Relaxed structures from a DFT study of As on N's site at the threading mixed (a+c) dislocation in GaN (P63mc)

They can include metastable forms and reference structures, such as a clean host or a free molecule. Learned potentials proposed many of the starting structures, and made any amorphous part.

The defect in the dipole's cell (AsGa336N335, charge +1, net moment 1 μB), relaxed in r2SCAN:
672
Lattice="19.2073 -19.3712 2.4399 18.9034 19.3712 -3.2153 0 0 10.3674" pbc="T T T"
N 21.718 9.214 -1.758
N 16.99 11.988 -1.797
N 23.352 11.992 -1.766
N 20.194 11.981 -1.708
Ga 13.703 10.116 -1.566
N 15.656 14.84 -1.562
N 18.809 14.767 -1.556
N 21.964 14.76 -1.583
Ga 28.04 7.451 -1.506
Ga 26.454 10.162 -1.362
N 20.674 17.539 -1.352
N 17.515 17.582 -1.29
Ga 24.914 7.424 -1.199
Ga 16.912 10.103 -1.24
Ga 23.309 10.156 -1.16
Ga 15.405 12.937 -1.202
Ga 24.953 12.915 -1.162
Ga 26.616 4.719 -1.134
Ga 18.553 7.343 -1.132
Ga 21.76 7.386 -1.079
Ga 20.129 10.127 -1.117
Ga 18.615 12.894 -1.052
Ga 23.503 4.651 -0.95
Ga 21.801 12.904 -1.045
Ga 20.331 4.612 -0.922
Ga 20.427 15.676 -0.857
Ga 28.593 2.094 -0.803
Ga 17.287 15.707 -0.827
Ga 22.285 1.87 -0.664
Ga 25.437 1.931 -0.728
Ga 19.129 1.824 -0.646
Ga 19.146 18.467 -0.61
Ga 30.325 -0.501 -0.478
Ga 35.387 1.019 -0.519
Ga 32.219 1.277 -0.538
Ga 27.285 -0.751 -0.418
N 32.57 4.782 -0.358
N 7.085 4.637 -0.28
Ga 29.21 -3.345 -0.067
Ga 12.85 0.538 -0.131
Ga 34.176 3.799 -0.07
N 10.358 4.571 -0.118
N 8.858 7.383 -0.091
Ga 9.891 0.841 0.038
N 10.52 10.178 0.03
Ga 3.594 0.925 0.097
Ga 6.749 0.914 0.061
N 12.12 7.312 0.201
Ga 16.774 -3.799 0.297
Ga 5.453 3.697 0.278
Ga 8.66 3.662 0.333
N 29.55 4.804 0.269
N 13.723 4.401 0.396
Ga 7.205 6.463 0.439
N 27.977 7.473 0.434
N 13.742 10.137 0.41
Ga 11.931 3.568 0.553
Ga 10.426 6.404 0.623
N 15.337 7.269 0.591
N 26.406 10.185 0.581
Ga 31.362 -6.402 0.66
N 12.197 -4.774 0.722
Ga 31.185 4.101 0.728
N 24.891 7.419 0.747
N 16.927 10.119 0.728
Ga 15.388 -6.587 0.823
N 26.592 4.692 0.808
N 18.568 7.33 0.832
Ga 12.079 9.185 0.837
N 20.122 10.136 0.84
N 23.282 10.168 0.79
N 24.901 12.949 0.786
N 15.408 12.97 0.765
N 10.641 -7.439 0.886
N 17.127 4.501 0.919
Ga 29.602 6.613 0.887
N 21.76 7.377 0.875
N 18.593 12.92 0.909
N 21.763 12.931 0.909
N 20.358 4.582 1.037
N 23.517 4.626 1
Ga 13.676 6.277 1.009
Ga 13.839 -9.269 1.072
N 28.652 2.011 1.148
Ga 28.018 9.277 1.065
Ga 13.762 11.976 1.068
N 17.186 15.732 1.13
N 20.359 15.711 1.098
N 7.556 -7.389 1.248
Ga 13.838 -4.061 1.177
N 33.615 -1.549 1.235
N 25.481 1.884 1.23
Ga 15.296 9.144 1.202
Ga 12.273 -6.584 1.333
N 9.232 -4.668 1.275
N 16.004 1.638 1.337
N 19.157 1.781 1.313
N 22.318 1.837 1.293
Ga 26.501 6.535 1.313
N 19.076 18.501 1.342
N 30.328 -0.524 1.442
N 35.409 1.067 1.438
N 32.264 1.335 1.4
Ga 28.191 3.84 1.402
Ga 16.959 6.389 1.406
Ga 18.523 9.191 1.43
Ga 24.883 9.249 1.351
Ga 16.967 11.966 1.425
Ga 10.691 -9.239 1.503
N 6.18 -4.609 1.521
N 27.335 -0.825 1.527
Ga 23.371 6.481 1.518
Ga 21.725 9.222 1.474
Ga 20.181 11.971 1.519
Ga 23.355 11.99 1.469
Ga 33.411 -3.413 1.561
N 11.206 -1.987 1.564
N 21.055 -0.961 1.619
N 24.207 -0.917 1.563
Ga 15.598 3.508 1.573
Ga 20.193 6.448 1.551
Ga 21.938 14.745 1.649
Ga 15.538 14.792 1.619
N 8.073 -1.85 1.7
N 14.757 -1.365 1.691
N 17.886 -1.055 1.697
Ga 18.805 3.65 1.73
Ga 25.129 3.74 1.664
Ga 18.764 14.739 1.673
Ga 9.168 -6.505 1.788
N 29.335 -3.519 1.845
N 4.923 -1.831 1.799
N 12.831 0.569 1.797
Ga 21.991 3.7 1.751
Ga 10.834 -3.823 1.852
N 22.98 -3.708 1.874
N 26.149 -3.667 1.85
Ga 35.245 -0.786 1.931
Ga 27.142 1.053 1.948
N 34.146 3.874 1.862
Ga 17.483 17.548 1.934
Ga 20.642 17.519 1.877
N 19.842 -3.748 1.981
Ga 32.132 -0.565 2.001
N 6.772 0.94 2.014
N 9.905 0.883 1.988
Ga 20.791 0.912 2.045
Ga 23.952 0.957 1.999
Ga 30.374 1.503 2.046
N 23.079 -14.723 2.139
N 21.603 -6.489 2.144
N 24.793 -6.465 2.091
Ga 17.66 0.83 2.083
N 3.616 0.945 2.051
N 19.914 -14.713 2.223
N 24.825 -11.973 2.234
N 23.258 -9.23 2.224
N 28.039 -6.422 2.194
N 16.752 -3.882 2.233
Ga 7.784 -3.708 2.152
Ga 29.015 -1.653 2.229
Ga 14.651 0.576 2.238
Ga 33.873 2.027 2.201
N 5.474 3.717 2.235
N 21.63 -11.98 2.268
N 20.084 -9.249 2.342
N 26.476 -9.209 2.262
N 18.458 -6.54 2.349
Ga 4.665 -3.69 2.295
Ga 22.683 -1.837 2.322
Ga 25.841 -1.783 2.276
N 8.691 3.697 2.296
N 16.791 -14.653 2.423
N 18.473 -11.967 2.442
Ga 19.532 -1.883 2.404
Ga 12.88 -1.405 2.402
Ga 9.718 -1.002 2.394
N 7.22 6.472 2.398
Ga 16.38 -2.036 2.515
Ga 3.387 -0.917 2.545
Ga 6.544 -0.928 2.478
N 11.969 3.597 2.513
N 31.06 3.755 2.54
Ga 19.645 -18.435 2.605
N 16.929 -9.257 2.614
Ga 21.452 -4.625 2.638
Ga 24.601 -4.589 2.571
Ga 27.836 -4.505 2.567
N 10.461 6.421 2.59
N 31.384 -6.359 2.653
Ga 11.57 1.699 2.714
Ga 8.397 1.817 2.736
Ga 5.232 1.852 2.739
Ga 21.489 -15.675 2.759
N 15.332 -11.936 2.763
Ga 23.215 -7.376 2.79
Ga 26.415 -7.336 2.81
N 15.329 -6.558 2.761
Ga 18.365 -4.686 2.831
Ga 2.076 1.857 2.787
N 29.541 6.541 2.824
N 12.111 9.179 2.813
Ga 18.355 -15.655 2.889
Ga 23.222 -12.906 2.852
Ga 21.687 -10.153 2.92
Ga 24.861 -10.13 2.874
Ga 20.072 -7.411 2.923
Ga 7.101 4.605 2.943
Ga 32.669 4.686 2.893
Ga 20.064 -12.91 2.956
Ga 28.069 -10.13 2.984
N 13.781 -9.239 3.011
Ga 29.647 -7.307 3.026
N 13.717 -3.772 2.994
N 13.737 6.291 2.988
N 27.968 9.243 3.005
N 13.738 12.022 3.031
Ga 18.544 -10.159 3.115
Ga 10.363 4.524 3.095
Ga 8.832 7.348 3.129
Ga 16.939 -12.877 3.198
N 12.201 -11.894 3.206
Ga 16.956 -7.44 3.222
N 15.318 9.158 3.174
N 12.209 -6.525 3.272
Ga 15.305 -4.72 3.316
N 28.097 3.738 3.343
N 26.446 6.487 3.257
N 24.853 9.232 3.297
Ga 10.435 10.107 3.257
Ga 15.407 -10.14 3.45
N 10.634 -9.206 3.444
N 16.982 6.376 3.371
Ga 12.077 7.279 3.412
N 18.528 9.198 3.391
N 21.714 9.215 3.427
N 16.959 12.005 3.392
N 23.346 11.994 3.419
Ga 31.574 -4.614 3.472
N 33.191 -3.553 3.476
N 15.536 3.52 3.512
Ga 29.69 4.751 3.513
N 20.18 6.429 3.507
N 23.337 6.45 3.468
N 20.181 11.985 3.477
Ga 13.828 -12.795 3.608
N 25.066 3.685 3.61
Ga 13.752 4.408 3.63
Ga 13.683 10.123 3.63
N 18.771 14.768 3.631
N 21.95 14.761 3.602
N 15.509 14.88 3.61
Ga 13.833 -7.444 3.667
N 9.105 -6.462 3.731
N 18.764 3.621 3.688
N 21.941 3.658 3.704
Ga 28.038 7.451 3.678
N 10.734 -3.736 3.787
Ga 15.298 7.274 3.804
Ga 26.452 10.163 3.821
N 20.663 17.539 3.831
Ga 12.262 -10.104 3.873
N 35.141 -0.817 3.877
N 32.116 -0.612 3.939
N 27.081 0.988 3.906
Ga 16.9 10.112 3.943
N 17.498 17.579 3.889
Ga 12.348 -4.726 3.969
N 17.611 0.79 4.032
N 20.738 0.864 3.998
N 23.892 0.904 3.955
N 30.304 1.331 3.981
Ga 24.913 7.424 3.985
Ga 23.306 10.156 4.024
Ga 24.949 12.915 4.022
Ga 15.359 12.96 3.97
Ga 10.708 -7.416 4.132
N 7.709 -3.656 4.097
N 33.855 2.083 4.149
Ga 17.08 4.55 4.132
Ga 26.617 4.716 4.05
Ga 18.549 7.347 4.052
Ga 21.759 7.387 4.105
Ga 20.124 10.129 4.067
Ga 18.599 12.896 4.136
Ga 21.793 12.905 4.14
N 4.599 -3.648 4.245
N 25.785 -1.84 4.233
N 28.942 -1.741 4.19
N 14.612 0.549 4.171
Ga 23.504 4.649 4.233
N 22.628 -1.888 4.276
N 12.822 -1.324 4.336
Ga 20.33 4.613 4.261
Ga 17.232 15.709 4.335
Ga 20.409 15.677 4.326
N 19.478 -1.938 4.358
N 6.479 -0.88 4.432
N 9.654 -0.947 4.352
Ga 28.598 2.083 4.383
Ga 7.582 -7.387 4.49
Ga 9.261 -4.692 4.521
N 24.541 -4.635 4.527
N 27.718 -4.59 4.538
N 16.375 -2.116 4.464
Ga 33.502 -1.739 4.455
N 3.322 -0.877 4.497
Ga 19.129 1.824 4.538
Ga 22.286 1.87 4.52
Ga 25.443 1.921 4.454
N 19.662 -18.412 4.559
N 21.388 -4.671 4.588
Ga 32.217 1.245 4.643
Ga 15.98 1.714 4.56
Ga 19.135 18.464 4.575
N 21.503 -15.657 4.711
N 23.181 -7.399 4.744
Ga 30.313 -0.537 4.7
Ga 35.365 0.993 4.661
N 11.504 1.789 4.672
N 2.017 1.893 4.739
N 5.183 1.893 4.693
N 8.355 1.868 4.691
N 18.356 -15.625 4.836
N 23.226 -12.895 4.806
N 24.857 -10.135 4.831
N 26.395 -7.369 4.773
N 18.281 -4.746 4.774
Ga 6.172 -4.623 4.758
Ga 11.152 -2.073 4.799
Ga 21.028 -0.922 4.846
Ga 24.176 -0.88 4.792
Ga 27.303 -0.791 4.751
N 32.576 4.786 4.826
N 20.052 -12.898 4.904
N 21.666 -10.155 4.87
N 28.069 -10.16 4.949
N 20.019 -7.436 4.87
Ga 8.041 -1.882 4.928
Ga 14.727 -1.284 4.93
Ga 17.864 -0.994 4.92
N 7.084 4.637 4.905
N 29.608 -7.422 4.981
Ga 4.893 -1.851 5.029
N 16.905 -12.859 5.139
N 18.504 -10.164 5.059
Ga 22.942 -3.675 5.103
Ga 26.086 -3.634 5.069
Ga 29.181 -3.506 5.089
Ga 12.85 0.539 5.053
Ga 34.174 3.789 5.111
N 10.359 4.574 5.066
N 8.856 7.384 5.096
N 16.883 -7.475 5.165
N 30.824 -4.666 5.173
Ga 19.823 -3.709 5.215
Ga 9.891 0.842 5.222
Ga 6.748 0.914 5.245
N 10.501 10.191 5.23
Ga 18.139 -17.475 5.326
Ga 24.757 -6.44 5.317
N 15.183 -4.814 5.252
Ga 3.59 0.925 5.281
Ga 23.114 -14.75 5.37
N 15.348 -10.163 5.39
Ga 21.594 -6.464 5.376
Ga 27.963 -6.403 5.402
N 12.12 7.324 5.385
Ga 19.967 -14.743 5.461
N 13.756 -12.846 5.547
Ga 21.657 -11.989 5.502
Ga 24.83 -11.985 5.461
Ga 23.257 -9.221 5.455
Ga 26.447 -9.211 5.483
Ga 16.771 -3.799 5.481
Ga 5.452 3.696 5.463
Ga 8.66 3.664 5.517
N 29.547 4.809 5.451
Ga 20.106 -9.239 5.58
N 13.756 -7.482 5.606
Ga 18.476 -6.511 5.59
N 13.722 4.407 5.58
Ga 7.204 6.463 5.625
N 27.976 7.475 5.618
N 13.719 10.201 5.599
Ga 16.864 -14.697 5.666
Ga 18.523 -11.982 5.682
Ga 11.931 3.572 5.738
N 12.198 -10.137 5.812
Ga 31.179 -6.593 5.75
Ga 10.427 6.41 5.807
N 15.328 7.287 5.775
N 26.405 10.186 5.765
Ga 16.974 -9.267 5.856
N 12.195 -4.774 5.906
Ga 31.185 4.114 5.903
N 24.89 7.42 5.93
N 16.922 10.129 5.908
N 15.392 13.005 5.942
Ga 15.395 -11.971 6.005
Ga 15.386 -6.586 6.007
N 26.591 4.694 5.991
N 18.565 7.334 6.014
Ga 12.076 9.204 6.021
N 20.119 10.137 6.023
N 23.281 10.168 5.973
N 24.901 12.948 5.97
N 10.639 -7.438 6.07
N 17.124 4.507 6.102
Ga 29.602 6.617 6.071
N 21.758 7.378 6.058
N 18.586 12.923 6.095
N 21.761 12.931 6.093
N 20.356 4.584 6.22
N 23.515 4.628 6.183
Ga 13.674 6.285 6.194
Ga 28.017 9.278 6.249
Ga 13.694 12.085 6.246
Ga 13.838 -9.269 6.256
N 28.655 2.015 6.333
N 17.208 15.748 6.292
N 20.368 15.713 6.279
Ga 12.268 -11.93 6.45
N 7.553 -7.388 6.432
Ga 13.836 -4.061 6.361
N 33.544 -1.674 6.43
N 25.477 1.888 6.41
Ga 15.282 9.172 6.382
Ga 12.272 -6.584 6.517
N 9.229 -4.667 6.459
N 16.003 1.64 6.52
N 19.156 1.783 6.496
N 22.316 1.839 6.476
Ga 26.5 6.536 6.497
Ga 24.882 9.249 6.535
N 19.089 18.506 6.526
N 30.318 -0.533 6.62
N 35.389 1.045 6.614
N 32.267 1.318 6.581
Ga 28.191 3.844 6.584
Ga 16.954 6.397 6.588
Ga 18.519 9.195 6.613
Ga 16.952 11.97 6.603
Ga 10.69 -9.239 6.686
N 6.175 -4.609 6.705
N 11.204 -1.986 6.748
N 24.201 -0.914 6.746
N 27.316 -0.817 6.696
Ga 20.19 6.45 6.734
Ga 23.37 6.482 6.702
Ga 21.723 9.223 6.657
Ga 20.177 11.972 6.703
Ga 23.354 11.99 6.652
N 21.052 -0.96 6.802
Ga 15.599 3.51 6.757
Ga 25.127 3.744 6.846
Ga 21.943 14.745 6.832
N 8.07 -1.849 6.883
N 14.756 -1.364 6.875
N 17.885 -1.054 6.881
Ga 18.804 3.653 6.914
Ga 21.989 3.701 6.934
Ga 18.777 14.746 6.852
Ga 15.621 14.783 6.858
Ga 9.167 -6.504 6.972
Ga 10.832 -3.822 7.036
N 26.127 -3.66 7.032
Ga 33.293 -3.485 6.989
N 4.918 -1.831 6.983
N 12.83 0.57 6.981
N 34.146 3.866 7.044
N 22.971 -3.706 7.057
N 29.211 -3.477 7.053
Ga 35.212 -0.815 7.084
Ga 27.134 1.064 7.123
Ga 20.65 17.52 7.061
Ga 17.498 17.559 7.118
Ga 30.916 -4.378 7.17
N 19.838 -3.748 7.165
Ga 32.117 -0.573 7.183
N 3.613 0.946 7.234
N 6.77 0.941 7.198
N 9.904 0.884 7.172
Ga 20.789 0.914 7.229
Ga 23.949 0.96 7.183
Ga 30.385 1.53 7.232
N 18.071 -17.45 7.277
N 23.077 -14.725 7.323
N 21.599 -6.489 7.328
N 24.783 -6.463 7.276
Ga 7.78 -3.707 7.336
Ga 17.659 0.831 7.267
N 19.91 -14.717 7.409
N 24.824 -11.974 7.419
N 23.256 -9.231 7.409
N 26.471 -9.209 7.446
N 28.013 -6.403 7.372
N 16.75 -3.881 7.416
Ga 28.969 -1.587 7.419
Ga 14.651 0.577 7.422
Ga 33.871 2.02 7.386
N 5.476 3.721 7.419
N 21.628 -11.981 7.452
N 20.082 -9.25 7.526
N 18.457 -6.54 7.533
Ga 4.658 -3.689 7.478
Ga 22.678 -1.835 7.506
Ga 25.827 -1.775 7.462
N 8.692 3.7 7.479
N 16.789 -14.657 7.607
N 18.473 -11.969 7.626
Ga 19.53 -1.882 7.588
Ga 12.879 -1.403 7.585
Ga 9.716 -1.001 7.577
N 7.229 6.486 7.584
N 31.244 -6.309 7.695
Ga 16.379 -2.035 7.698
Ga 3.381 -0.918 7.728
Ga 6.542 -0.928 7.661
N 11.968 3.599 7.697
N 31.06 3.75 7.71
Ga 19.637 -18.44 7.789
N 16.929 -9.257 7.798
Ga 21.446 -4.625 7.823
Ga 24.585 -4.588 7.756
Ga 27.75 -4.512 7.795
N 10.465 6.427 7.773
Ga 21.487 -15.677 7.943
N 15.334 -11.935 7.946
N 15.329 -6.559 7.945
Ga 11.569 1.7 7.898
Ga 8.396 1.819 7.919
Ga 5.231 1.854 7.923
Ga 23.221 -12.907 8.037
Ga 23.21 -7.377 7.975
Ga 26.407 -7.337 7.994
Ga 18.363 -4.686 8.015
Ga 2.072 1.856 7.97
N 29.544 6.54 8.008
N 12.127 9.186 7.992
Ga 18.35 -15.663 8.072
Ga 20.063 -12.913 8.14
Ga 21.685 -10.154 8.104
Ga 24.859 -10.13 8.059
Ga 20.07 -7.412 8.107
Ga 7.105 4.613 8.127
Ga 32.67 4.68 8.076
Ga 28.064 -10.127 8.177
N 13.782 -9.24 8.195
Ga 29.638 -7.278 8.234
N 13.717 -3.773 8.178
N 13.738 6.292 8.172
N 27.969 9.243 8.189
N 13.797 12.004 8.234
Ga 18.544 -10.161 8.299
Ga 10.362 4.528 8.279
Ga 8.846 7.371 8.312
Ga 16.938 -12.88 8.382
N 12.202 -11.894 8.39
Ga 16.956 -7.44 8.406
N 26.447 6.489 8.44
N 15.334 9.148 8.352
Ga 10.485 10.17 8.433
N 12.209 -6.526 8.456
Ga 15.304 -4.72 8.499
N 28.097 3.746 8.523
N 24.855 9.232 8.481
Ga 15.408 -10.14 8.634
N 10.634 -9.206 8.627
N 16.986 6.372 8.553
Ga 12.08 7.285 8.594
N 18.537 9.191 8.574
N 15.536 3.519 8.696
Ga 29.694 4.75 8.698
N 20.182 6.426 8.69
N 23.337 6.45 8.652
Ga 13.831 -12.793 8.792
N 25.064 3.691 8.792
Ga 13.752 4.408 8.813
Ga 13.833 -7.444 8.851
N 9.105 -6.462 8.915
N 18.765 3.62 8.872
N 21.942 3.659 8.887
N 10.735 -3.736 8.97
N 33.257 -3.483 8.991
N 35.188 -0.771 9.031
Ga 15.304 7.27 8.985
Ga 12.263 -10.104 9.057
N 32.127 -0.57 9.113
N 23.891 0.907 9.139
N 27.07 1.01 9.083
Ga 12.348 -4.727 9.152
N 17.611 0.789 9.216
N 20.738 0.863 9.182
N 30.309 1.363 9.167
Ga 10.708 -7.416 9.315
N 7.711 -3.656 9.28
N 33.866 2.094 9.336
Ga 17.082 4.548 9.316
N 4.603 -3.648 9.428
N 25.79 -1.829 9.418
N 28.915 -1.64 9.361
N 14.612 0.549 9.354
N 19.48 -1.939 9.542
N 22.63 -1.888 9.46
N 12.822 -1.324 9.52
N 9.655 -0.947 9.536
N 16.376 -2.116 9.648
N 6.481 -0.88 9.616
N 19.656 -18.415 9.743
Ga 7.582 -7.387 9.673
Ga 9.262 -4.692 9.704
N 24.569 -4.627 9.712
N 27.801 -4.542 9.747
Ga 33.571 -1.6 9.67
N 3.327 -0.875 9.68
Ga 15.98 1.713 9.743
N 21.398 -4.669 9.773
N 21.502 -15.657 9.895
N 23.196 -7.393 9.929
Ga 6.173 -4.623 9.942
N 11.504 1.788 9.855
N 2.023 1.895 9.922
N 5.185 1.893 9.876
N 8.355 1.868 9.874
N 18.352 -15.633 10.019
N 23.23 -12.89 9.99
N 24.871 -10.124 10.016
N 26.436 -7.343 9.959
N 18.286 -4.746 9.958
Ga 11.153 -2.073 9.983
Ga 21.029 -0.922 10.031
Ga 24.176 -0.878 9.978
N 20.053 -12.899 10.088
N 21.671 -10.153 10.054
N 28.101 -10.12 10.14
N 20.025 -7.435 10.054
Ga 8.042 -1.882 10.111
Ga 14.727 -1.284 10.113
Ga 17.865 -0.994 10.104
N 18.507 -10.164 10.242
N 29.736 -7.293 10.217
As 31.721 -4.016 10.22
Ga 4.897 -1.852 10.212
N 16.906 -12.861 10.322
N 16.886 -7.475 10.348
Ga 22.954 -3.674 10.288
Ga 26.11 -3.618 10.267
N 15.185 -4.815 10.436
Ga 19.828 -3.71 10.399
Ga 18.128 -17.487 10.505
Ga 24.778 -6.434 10.501
Ga 19.964 -14.746 10.643
Ga 23.115 -14.747 10.553
Ga 24.836 -11.977 10.645
N 15.349 -10.164 10.574
Ga 23.264 -9.217 10.639
Ga 21.602 -6.463 10.56
Ga 28.018 -6.371 10.601
N 13.757 -12.85 10.731
Ga 21.659 -11.988 10.686
Ga 26.464 -9.192 10.67
Ga 16.863 -14.7 10.848
Ga 20.109 -9.239 10.763
N 13.758 -7.482 10.79
Ga 18.479 -6.511 10.774
Ga 18.523 -11.983 10.865
N 12.199 -10.138 10.995
Ga 16.976 -9.267 11.04
Ga 15.396 -11.973 11.189
Ga 12.27 -11.931 11.634
N 18.085 -17.437 12.456
